Relaxed structures from a DFT study of SiH3(OH) adsorbed on hydroxylated α-Al2O3(0001), with 15.3 bridging OH per nm²

They can include metastable forms and reference structures, such as a clean host or a free molecule. Learned potentials proposed many of the starting structures, and made any amorphous part.

The free adsorbate (4 H, 1 O and 1 Si atoms), relaxed in r2SCAN+rVV10:
6
pbc="F F F"
O 1.18 -0.402 0.284
Si -0.393 0.01 0.038
H 1.848 0.024 -0.254
H -1.172 -0.767 1.024
H -0.621 1.463 0.246
H -0.842 -0.33 -1.338

A slab (49 Al, 25 H, 85 O and 1 Si atoms), relaxed in r2SCAN+rVV10 with the first 35 atoms held:
160
Lattice="12.5758 0 0 -6.2879 10.891 0 0 0 28" pbc="T T F"
Al 0.001 0 5
Al 8.085 1.556 5
Al 3.594 3.112 5
Al -0.897 4.668 5
Al 7.187 6.224 5
Al 2.696 7.78 5
Al -1.796 9.335 5
O 11.002 0.59 5.137
O 1.299 1.069 5.137
O 3.871 1.453 5.137
O 6.511 2.146 5.137
O 9.383 2.625 5.137
O -0.621 3.009 5.137
O 2.019 3.702 5.137
O 4.892 4.181 5.137
O 7.464 4.565 5.137
O -2.472 5.258 5.137
O 0.401 5.737 5.137
O 2.972 6.121 5.137
O 5.612 6.814 5.137
O -4.091 7.293 5.137
O -1.519 7.677 5.137
O 1.121 8.369 5.137
O 3.994 8.848 5.137
O 6.565 9.233 5.137
O -3.37 9.925 5.137
O -0.498 10.404 5.137
O 2.074 10.789 5.137
Al 5.391 1.038 6.002
Al 0.899 2.594 6.002
Al 8.984 4.149 6.002
Al 4.492 5.705 6.002
Al 0.001 7.261 6.002
Al -4.49 8.817 6.002
Al 3.594 10.373 6.002
Al 2.696 0.519 6.281
Al 10.78 2.075 6.282
Al 6.289 3.631 6.281
Al 1.797 5.186 6.281
Al -2.694 6.742 6.282
Al 5.391 8.299 6.28
Al 0.898 9.855 6.28
O 4.275 0.066 7.279
O 6.789 0.559 7.277
O 9.597 0.932 7.28
O -0.217 1.621 7.281
O 2.297 2.115 7.278
O 5.105 2.49 7.277
O 7.869 3.178 7.28
O 10.382 3.67 7.279
O 0.614 4.045 7.279
O 3.377 4.734 7.28
O 5.891 5.227 7.278
O 8.7 5.601 7.279
O -1.114 6.289 7.282
O 1.399 6.783 7.279
O 4.208 7.157 7.279
O 6.971 7.845 7.281
O -3.092 8.338 7.278
O -0.282 8.711 7.28
O 2.478 9.4 7.28
O 4.992 9.894 7.279
O -4.775 10.268 7.279
Al 2.697 7.779 8.144
Al 8.084 1.557 8.153
Al 3.594 3.11 8.151
Al -0.897 4.666 8.153
Al 7.19 6.222 8.152
Al -1.796 9.335 8.151
Al -6.286 10.89 8.152
Al 5.387 1.041 8.61
Al 0.895 2.594 8.613
Al 8.982 4.149 8.614
Al 4.492 5.704 8.61
Al -0.003 7.262 8.614
Al -4.493 8.817 8.612
Al 3.591 10.375 8.609
O 8.358 0.116 9.466
O 11.185 0.477 9.469
O 1.112 0.963 9.466
O 3.868 1.677 9.462
O 6.696 2.038 9.46
O 9.197 2.518 9.468
O -0.623 3.233 9.466
O 2.202 3.59 9.468
O 4.705 4.076 9.466
O 7.463 4.788 9.464
O -2.288 5.146 9.469
O 0.215 5.633 9.469
O 2.969 6.342 9.46
O 5.798 6.701 9.466
O 8.3 7.187 9.467
O -1.519 7.9 9.467
O 1.305 8.261 9.476
O 3.808 8.742 9.466
O 6.563 9.456 9.463
O -3.187 9.811 9.467
O -0.689 10.297 9.458
Al 2.697 0.516 10.387
Al 10.78 2.073 10.393
Al 6.29 3.628 10.387
Al 1.795 5.182 10.39
Al -2.692 6.741 10.392
Al 5.398 8.296 10.386
Al 0.884 9.862 10.38
Al 12.556 0.021 10.723
Al 8.062 1.575 10.728
Al 3.57 3.131 10.722
Al -0.922 4.687 10.727
Al 7.167 6.242 10.723
Al 2.685 7.78 10.704
Al -1.816 9.353 10.724
O 6.922 0.449 11.575
H 4.822 0.603 11.634
O 9.604 1.093 11.568
O -0.423 1.54 11.628
O 2.445 1.999 11.608
O 5.111 2.658 11.568
O 7.66 3.096 11.629
O -2.048 3.554 11.609
O 0.622 4.216 11.57
O 3.169 4.654 11.626
O 6.04 5.112 11.61
H 3.926 5.265 11.647
O 8.707 5.767 11.569
O -1.321 6.209 11.63
O 1.555 6.678 11.614
O 4.221 7.319 11.561
O 6.764 7.765 11.627
O -2.94 8.223 11.612
O -0.27 8.898 11.585
O 2.323 9.331 11.611
O 5.136 9.78 11.607
H 3.076 9.954 11.571
O -4.769 10.432 11.567
O -2.219 10.879 11.621
H 0.331 2.154 11.653
H 8.414 3.709 11.655
H -0.569 6.824 11.662
H 7.517 8.38 11.653
H 2.834 1.716 12.439
H -1.677 3.272 12.448
H 6.432 4.827 12.438
H 1.94 6.387 12.444
H -2.553 7.945 12.446
H 5.513 9.502 12.445
H 7.116 0.24 12.495
H 9.754 1.326 12.485
H 5.276 2.915 12.475
H 0.787 4.462 12.48
H 8.876 6.017 12.477
H 4.406 7.54 12.473
H -0.159 9.175 12.499
H -4.599 10.682 12.475
H 1.834 9.519 13.044
O 1.437 9.821 13.931
H 9.306 0.855 14.648
Si 2.52 10.387 15.016
H 3.71 9.497 15.114
H 1.861 10.479 16.338

A slab (49 Al, 25 H, 85 O and 1 Si atoms), relaxed in r2SCAN+rVV10 with the first 35 atoms held:
160
Lattice="12.5758 0 0 -6.2879 10.891 0 0 0 28" pbc="T T F"
Al 0.001 0 5
Al 8.085 1.556 5
Al 3.594 3.112 5
Al -0.897 4.668 5
Al 7.187 6.224 5
Al 2.696 7.78 5
Al -1.796 9.335 5
O 11.002 0.59 5.137
O 1.299 1.069 5.137
O 3.871 1.453 5.137
O 6.511 2.146 5.137
O 9.383 2.625 5.137
O -0.621 3.009 5.137
O 2.019 3.702 5.137
O 4.892 4.181 5.137
O 7.464 4.565 5.137
O -2.472 5.258 5.137
O 0.401 5.737 5.137
O 2.972 6.121 5.137
O 5.612 6.814 5.137
O -4.091 7.293 5.137
O -1.519 7.677 5.137
O 1.121 8.369 5.137
O 3.994 8.848 5.137
O 6.565 9.233 5.137
O -3.37 9.925 5.137
O -0.498 10.404 5.137
O 2.074 10.789 5.137
Al 5.391 1.038 6.002
Al 0.899 2.594 6.002
Al 8.984 4.149 6.002
Al 4.492 5.705 6.002
Al 0.001 7.261 6.002
Al -4.49 8.817 6.002
Al 3.594 10.373 6.002
Al 2.695 0.52 6.28
Al 10.78 2.075 6.28
Al 6.289 3.631 6.282
Al 1.798 5.187 6.281
Al -2.694 6.742 6.281
Al 5.39 8.298 6.282
Al 0.9 9.854 6.28
O 4.275 0.066 7.282
O 6.788 0.559 7.279
O 9.597 0.933 7.278
O -0.217 1.622 7.278
O 2.298 2.115 7.278
O 5.105 2.488 7.281
O 7.868 3.177 7.281
O 10.381 3.671 7.278
O 0.614 4.045 7.278
O 3.378 4.733 7.28
O 5.891 5.226 7.279
O 8.699 5.601 7.279
O -1.114 6.289 7.28
O 1.399 6.782 7.278
O 4.209 7.156 7.279
O 6.971 7.845 7.281
O -3.092 8.339 7.279
O -0.283 8.712 7.278
O 2.479 9.4 7.28
O 4.992 9.894 7.277
O -4.773 10.268 7.28
Al 0 -0.001 8.15
Al -1.794 9.334 8.144
Al 8.086 1.554 8.151
Al 3.593 3.112 8.154
Al -0.898 4.666 8.151
Al 7.187 6.222 8.153
Al 2.698 7.777 8.152
Al 5.387 1.04 8.611
Al 0.895 2.597 8.61
Al 8.98 4.15 8.612
Al 4.49 5.704 8.614
Al 0.001 7.259 8.61
Al -4.494 8.819 8.613
Al 3.592 10.373 8.611
O 8.361 0.121 9.462
O 11.185 0.477 9.466
O 1.108 0.964 9.457
O 3.866 1.671 9.469
O 6.694 2.033 9.469
O 9.196 2.519 9.465
O -0.624 3.233 9.462
O 2.204 3.591 9.464
O 4.706 4.073 9.469
O 7.463 4.79 9.466
O -2.29 5.146 9.468
O 0.214 5.631 9.466
O 2.971 6.343 9.464
O 5.797 6.701 9.468
O 8.301 7.191 9.469
O -1.522 7.898 9.46
O 1.307 8.257 9.466
O 3.808 8.743 9.466
O 6.563 9.456 9.462
O -3.184 9.814 9.477
O -0.683 10.298 9.467
Al 2.679 0.522 10.38
Al 10.78 2.072 10.387
Al 6.291 3.629 10.392
Al 1.798 5.183 10.388
Al -2.696 6.739 10.388
Al 5.392 8.297 10.389
Al 0.908 9.853 10.386
Al 12.553 0.018 10.722
Al 8.064 1.577 10.723
Al 3.572 3.129 10.729
Al -0.922 4.686 10.722
Al 7.164 6.245 10.725
Al 2.675 7.798 10.723
Al -1.803 9.338 10.705
O 6.935 0.444 11.606
H 4.86 0.621 11.613
O 9.604 1.098 11.566
O -0.424 1.543 11.621
O 2.435 2 11.587
H 0.328 2.16 11.637
O 5.115 2.647 11.567
O 7.663 3.097 11.628
O -2.049 3.556 11.606
O 0.619 4.213 11.569
O 3.169 4.65 11.63
O 6.038 5.11 11.608
O 8.706 5.779 11.575
O -1.32 6.211 11.624
O 1.548 6.666 11.609
H -0.56 6.818 11.643
O 4.215 7.321 11.568
O 6.761 7.765 11.627
O -2.923 8.234 11.63
O -0.267 8.875 11.56
O 2.275 9.321 11.626
O 5.142 9.779 11.611
O -4.766 10.448 11.568
O -2.176 10.883 11.62
H 8.417 3.71 11.655
H 3.922 5.265 11.655
H 7.509 8.385 11.666
H 3.029 9.933 11.652
H 7.315 0.163 12.441
H -1.665 3.276 12.44
H 6.417 4.831 12.445
H 1.937 6.384 12.44
H -2.494 7.909 12.428
H 5.532 9.501 12.444
H 9.777 1.343 12.474
H 2.637 1.794 12.503
H 5.276 2.878 12.482
H 0.781 4.471 12.476
H 8.86 6.049 12.48
H 4.388 7.571 12.475
H -0.088 9.083 12.476
H -4.631 10.71 12.485
H -2.734 10.851 13.049
O 3.058 0.034 13.931
H -4.537 8.769 14.526
H -2.135 8.679 14.577
Si -3.314 9.562 14.829
H -3.333 9.928 16.265
